Relaxed structures: I41/amd TiO2(112) on Cmcm Ta3N5(110)

2 cells of TiO2(112) on 1 of Ta3N5(110), with [11-1] along [1-10]; the film is strained by +0.3% and −4.1% in the plane and +2.6% along its normal. The learned potential PET-MAD placed the film on the substrate, for up to three pairs of terminations. DFT then relaxed up to 6 Å on each side of the interface, with the rest of the substrate held and the rest of the film rigid, and the same atoms of each slab alone.

The interface (70 N, 64 O, 42 Ta and 32 Ti atoms), relaxed in r2SCAN+rVV10:
208
Lattice="5.4743 0 0 0 10.272 0 0 0 57.6" pbc="T T F"
N 0.017 5.902 6.944
N 0.022 9.509 6.946
N 0.725 2.568 7.247
Ta 0.86 7.705 7.48
Ta 1.366 0.642 7.665
Ta 1.364 4.5 7.665
N 2.422 6.398 7.787
N 2.427 9.009 7.782
N 3.302 1.212 8.147
N 3.303 3.927 8.142
Ta 4.069 5.758 8.423
Ta 4.071 9.65 8.425
Ta 4.644 2.568 8.7
N 5.16 7.705 8.971
N 0.367 0.751 9.233
N 0.366 4.384 9.232
N 3.914 5.898 10.538
N 3.913 9.512 10.537
N 4.569 2.568 10.794
Ta 4.955 7.702 10.997
Ta 0.092 0.607 11.225
Ta 0.092 4.526 11.225
N 0.919 6.36 11.578
N 0.922 9.046 11.579
N 1.83 1.224 11.845
N 1.83 3.912 11.845
Ta 2.659 5.753 12.159
Ta 2.659 9.655 12.159
Ta 3.265 2.568 12.388
N 3.649 7.704 12.533
N 4.333 0.757 12.792
N 4.333 4.379 12.792
N 2.53 5.893 14.181
N 2.53 9.515 14.181
N 3.214 2.568 14.44
Ta 3.597 7.704 14.585
Ta 4.203 0.617 14.814
Ta 4.203 4.519 14.814
N 5.033 6.36 15.128
N 5.033 9.048 15.128
N 0.459 1.224 15.469
N 0.459 3.912 15.469
Ta 1.289 5.753 15.783
Ta 1.289 9.655 15.783
Ta 1.895 2.568 16.012
N 2.278 7.704 16.157
N 2.962 0.757 16.416
N 2.962 4.379 16.416
N 1.159 5.893 17.804
N 1.159 9.515 17.804
N 1.843 2.568 18.063
Ta 2.226 7.704 18.208
Ta 2.832 0.617 18.438
Ta 2.832 4.519 18.438
N 3.662 6.36 18.751
N 3.662 9.048 18.751
N 4.563 1.224 19.092
N 4.563 3.912 19.092
Ta 5.392 5.753 19.406
Ta 5.392 9.655 19.406
Ta 0.524 2.568 19.635
N 0.907 7.704 19.78
N 1.591 0.757 20.039
N 1.591 4.379 20.039
N 5.263 5.893 21.428
N 5.263 9.515 21.428
N 0.472 2.568 21.686
Ta 0.856 7.704 21.832
Ta 1.462 0.617 22.061
Ta 1.462 4.519 22.061
N 2.291 6.36 22.375
N 2.291 9.048 22.375
N 3.192 1.224 22.716
N 3.192 3.912 22.716
Ta 4.021 5.753 23.029
Ta 4.021 9.655 23.029
Ta 4.627 2.568 23.259
N 5.011 7.704 23.404
N 0.221 0.757 23.662
N 0.221 4.379 23.662
N 3.892 5.893 25.051
N 3.892 9.515 25.051
N 4.576 2.568 25.31
Ta 4.959 7.704 25.455
Ta 0.091 0.617 25.684
Ta 0.091 4.519 25.684
N 0.914 6.356 26.013
N 0.916 9.05 25.995
N 1.812 1.235 26.341
N 1.828 3.9 26.311
Ta 2.651 5.724 26.644
Ta 2.651 9.683 26.629
Ta 3.282 2.576 26.885
N 3.598 7.682 27.008
N 4.301 0.779 27.257
N 4.337 4.376 27.3
N 2.568 9.554 28.645
N 2.531 5.793 28.674
N 3.265 2.587 28.972
Ta 3.563 7.66 29.023
Ta 4.182 0.602 29.308
Ta 4.233 4.526 29.355
N 5.06 9.008 29.399
N 5.024 6.363 29.609
N 0.553 1.147 29.71
N 0.553 3.908 29.794
Ta 1.264 9.484 30.159
Ta 1.771 2.445 30.349
Ta 1.345 5.819 30.291
N 2.074 7.663 30.457
N 3.133 0.719 31.033
N 3.081 4.689 31.206
O 0.259 9.738 31.934
O 1.315 2.532 32.193
O 0.37 5.48 32.154
O 2.995 8.764 32.596
Ti 3.851 0.01 32.788
Ti 4.044 5.271 32.842
Ti 1.149 3.991 33.187
Ti 1.259 9.12 33.36
O 2.103 0.333 33.899
O 4.853 3.937 33.859
O 2.433 5.074 33.941
O 4.149 6.67 34.208
O 4.143 1.458 34.293
O 1.365 7.543 34.347
O 5.05 9.276 34.282
O 1.459 2.855 34.737
Ti 2.465 1.379 35.43
Ti 5.175 2.565 35.403
Ti 2.491 6.387 35.381
Ti 5.165 7.771 35.381
O 0.663 1.252 36.344
O 0.766 6.446 36.371
O 3.459 7.651 36.386
O 3.523 2.486 36.483
O 2.727 5.072 36.734
O 2.714 10.248 36.739
O 5.426 3.937 36.774
O 0.006 8.957 36.892
Ti 1.007 0.046 37.786
Ti 3.744 3.856 37.784
Ti 1.007 5.182 37.786
Ti 3.744 8.992 37.784
O 2.028 3.9 38.783
O 4.77 5.127 38.793
O 2.028 9.036 38.783
O 4.77 10.263 38.793
O 1.297 1.344 39.172
O 4.041 2.571 39.183
O 1.297 6.48 39.172
O 4.041 7.707 39.183
Ti 5.059 1.288 40.179
Ti 2.323 2.614 40.18
Ti 5.059 6.424 40.179
Ti 2.323 7.75 40.18
O 3.344 1.332 41.177
O 0.612 2.559 41.187
O 3.344 6.468 41.177
O 0.612 7.695 41.187
O 5.357 0.003 41.578
O 2.613 3.912 41.566
O 5.357 5.139 41.578
O 2.613 9.048 41.566
Ti 3.639 0.046 42.575
Ti 0.901 3.856 42.573
Ti 3.639 5.182 42.575
Ti 0.901 8.992 42.573
O 4.66 3.9 43.572
O 1.928 5.127 43.582
O 4.66 9.036 43.572
O 1.928 10.263 43.582
O 3.929 1.344 43.961
O 1.198 2.571 43.972
O 3.929 6.48 43.961
O 1.198 7.707 43.972
Ti 2.217 1.288 44.968
Ti 4.955 2.614 44.969
Ti 2.217 6.424 44.968
Ti 4.955 7.75 44.969
O 0.512 1.313 45.962
O 3.252 2.588 45.965
O 0.512 6.449 45.962
O 3.252 7.724 45.965
O 2.553 0.02 46.346
O 5.29 3.888 46.341
O 2.553 5.156 46.346
O 5.29 9.024 46.341
Ti 3.563 3.93 47.337
Ti 0.826 5.108 47.338
Ti 3.563 9.066 47.337
Ti 0.826 10.244 47.338
O 4.632 0.049 48.356
O 1.893 3.853 48.354
O 4.632 5.185 48.356
O 1.893 8.989 48.354
O 1.27 1.23 48.695
O 4.007 2.672 48.694
O 1.27 6.367 48.695
O 4.007 7.808 48.694
Ti 4.865 1.499 49.696
Ti 2.128 2.404 49.696
Ti 4.865 6.635 49.696
Ti 2.128 7.54 49.696
O 3.354 1.346 50.678
O 0.614 2.563 50.675
O 3.354 6.482 50.678
O 0.614 7.699 50.675

The strained slab of I41/amd TiO2(112) alone (64 O and 32 Ti atoms), relaxed in r2SCAN+rVV10:
96
Lattice="5.4743 0 0 0 10.272 0 0 0 32" pbc="T T F"
O 2.614 3.907 6.698
O 5.353 5.122 6.7
O 2.615 9.042 6.698
O 5.352 10.257 6.7
Ti 1.097 4.056 7.668
Ti 3.834 4.97 7.669
Ti 1.097 9.192 7.668
Ti 3.834 10.105 7.669
O 1.95 0.09 8.679
O 4.687 3.795 8.675
O 1.95 5.226 8.679
O 4.687 8.931 8.676
O 4.068 1.28 9.013
O 1.332 2.608 9.013
O 4.068 6.416 9.014
O 1.332 7.744 9.013
Ti 2.409 1.345 10.034
Ti 5.147 2.543 10.035
Ti 2.409 6.482 10.034
Ti 5.147 7.679 10.035
O 0.674 1.316 11.031
O 3.412 2.569 11.034
O 0.674 6.452 11.031
O 3.412 7.705 11.034
O 2.709 0.009 11.408
O 5.443 3.882 11.404
O 2.709 5.145 11.408
O 5.443 9.018 11.404
Ti 1 0.038 12.409
Ti 3.736 3.848 12.408
Ti 1 5.174 12.409
Ti 3.736 8.984 12.408
O 2.021 3.893 13.406
O 4.763 5.12 13.416
O 2.021 9.029 13.406
O 4.763 10.256 13.416
O 1.29 1.337 13.795
O 4.034 2.563 13.807
O 1.29 6.473 13.795
O 4.034 7.699 13.807
Ti 5.052 1.28 14.802
Ti 2.316 2.606 14.804
Ti 5.052 6.416 14.802
Ti 2.316 7.742 14.804
O 3.336 1.325 15.801
O 0.605 2.552 15.811
O 3.336 6.461 15.801
O 0.605 7.688 15.811
O 2.606 3.905 16.19
O 5.349 5.131 16.201
O 2.606 9.041 16.19
O 5.349 10.268 16.201
Ti 3.632 0.038 17.198
Ti 0.894 3.848 17.197
Ti 3.632 5.174 17.198
Ti 0.894 8.984 17.197
O 4.652 3.893 18.195
O 1.921 5.12 18.205
O 4.652 9.029 18.195
O 1.921 10.256 18.205
O 3.922 1.337 18.584
O 1.191 2.563 18.596
O 3.922 6.473 18.584
O 1.191 7.699 18.596
Ti 2.21 1.28 19.591
Ti 4.948 2.606 19.593
Ti 2.21 6.416 19.591
Ti 4.948 7.742 19.593
O 0.504 1.306 20.585
O 3.245 2.581 20.588
O 0.504 6.442 20.585
O 3.245 7.717 20.588
O 2.546 0.013 20.969
O 5.283 3.881 20.965
O 2.546 5.149 20.969
O 5.283 9.017 20.965
Ti 3.555 3.922 21.96
Ti 0.819 5.101 21.961
Ti 3.555 9.059 21.96
Ti 0.819 10.236 21.961
O 4.625 0.041 22.98
O 1.886 3.845 22.978
O 4.625 5.177 22.98
O 1.886 8.981 22.978
O 1.263 1.223 23.319
O 3.999 2.665 23.318
O 1.263 6.359 23.319
O 3.999 7.801 23.318
Ti 4.858 1.492 24.319
Ti 2.121 2.397 24.32
Ti 4.858 6.628 24.319
Ti 2.121 7.533 24.32
O 3.347 1.339 25.302
O 0.607 2.556 25.298
O 3.347 6.475 25.302
O 0.607 7.692 25.298
